Relaxed crystal structures

Li2FeOSe (I4/mmm), relaxed in r2SCAN:
{"group": "I4/mmm", "cell": {"a": 7.964, "c": 7.946}, "sites": [["Fe", "8i", 0.2543, 0, 0], ["Li", "8j", 0.2581, 0.5, 0], ["Li", "8f", 0.25, 0.25, 0.25], ["O", "8h", 0.2447, 0.2447, 0], ["Se", "4e", 0, 0, 0.2478], ["Se", "4d", 0, 0.5, 0.25]]}

BaFeSi2O6 (I4/mmm), relaxed in r2SCAN:
{"group": "I4/mmm", "cell": {"a": 7.189, "c": 10.974}, "sites": [["Ba", "4d", 0, 0.5, 0.25], ["Fe", "4e", 0, 0, 0.1309], ["Si", "8h", 0.2762, 0.2762, 0], ["O", "16m", 0.1946, 0.1946, 0.1254], ["O", "8j", 0.2362, 0.5, 0]]}

BaFeGe2O6 (I4/mmm), relaxed in r2SCAN:
{"group": "I4/mmm", "cell": {"a": 7.421, "c": 11.173}, "sites": [["Ba", "4d", 0, 0.5, 0.25], ["Fe", "4e", 0, 0, 0.1369], ["Ge", "8h", 0.2685, 0.2685, 0], ["O", "16m", 0.1883, 0.1883, 0.135], ["O", "8j", 0.2163, 0.5, 0]]}

Ba3Fe2F10 (I4/mmm), relaxed in r2SCAN:
{"group": "I4/mmm", "cell": {"a": 5.876, "c": 13.536}, "sites": [["Ba", "4d", 0, 0.5, 0.25], ["Ba", "2b", 0, 0, 0.5], ["Fe", "4e", 0, 0, 0.0917], ["F", "16m", 0.2348, 0.2348, 0.1111], ["F", "4e", 0, 0, 0.2522]]}

Ba3Zn2F10 (I4/mmm), no spin, relaxed in r2SCAN:
{"group": "I4/mmm", "cell": {"a": 5.921, "c": 13.52}, "sites": [["Ba", "4d", 0, 0.5, 0.25], ["Ba", "2b", 0, 0, 0.5], ["Zn", "4e", 0, 0, 0.1137], ["F", "16m", 0.2337, 0.2337, 0.1126], ["F", "4e", 0, 0, 0.2604]]}

Ba2FeF6 (I4/mmm), relaxed in r2SCAN:
{"group": "I4/mmm", "cell": {"a": 4.219, "c": 15.451}, "sites": [["Ba", "4e", 0, 0, 0.3494], ["Fe", "2a", 0, 0, 0], ["F", "4c", 0, 0.5, 0], ["F", "4d", 0, 0.5, 0.25], ["F", "4e", 0, 0, 0.1249]]}

Pb3Fe2F10 (Immm), relaxed in r2SCAN:
{"group": "Immm", "cell": {"a": 5.604, "b": 5.709, "c": 13.503}, "sites": [["Pb", "2a", 0, 0, 0], ["Pb", "4j", 0.5, 0, 0.2365], ["Fe", "4i", 0, 0, 0.409], ["F", "4i", 0, 0, 0.2517], ["F", "16o", 0.236, 0.2503, 0.3892]]}

Pb3Zn2F10 (Immm), no spin, relaxed in r2SCAN:
{"group": "Immm", "cell": {"a": 5.615, "b": 5.757, "c": 13.893}, "sites": [["Pb", "2a", 0, 0, 0], ["Pb", "4j", 0.5, 0, 0.2192], ["Zn", "4i", 0, 0, 0.3891], ["F", "4i", 0, 0, 0.2479], ["F", "16o", 0.2331, 0.2527, 0.3918]]}

K3Fe2F8 (I4/mmm), relaxed in r2SCAN:
{"group": "I4/mmm", "cell": {"a": 5.97, "c": 12.812}, "sites": [["K", "4d", 0, 0.5, 0.25], ["K", "2b", 0, 0, 0.5], ["Fe", "4e", 0, 0, 0.1027], ["F", "16m", 0.2203, 0.2203, 0.1233]]}

NaBaFeF5 (I4/mmm), relaxed in r2SCAN:
{"group": "I4/mmm", "cell": {"a": 5.678, "c": 14.122}, "sites": [["Ba", "4d", 0, 0.5, 0.25], ["Na", "4c", 0, 0.5, 0], ["Fe", "4e", 0, 0, 0.0893], ["F", "16m", 0.2407, 0.2407, 0.1047], ["F", "4e", 0, 0, 0.2425]]}
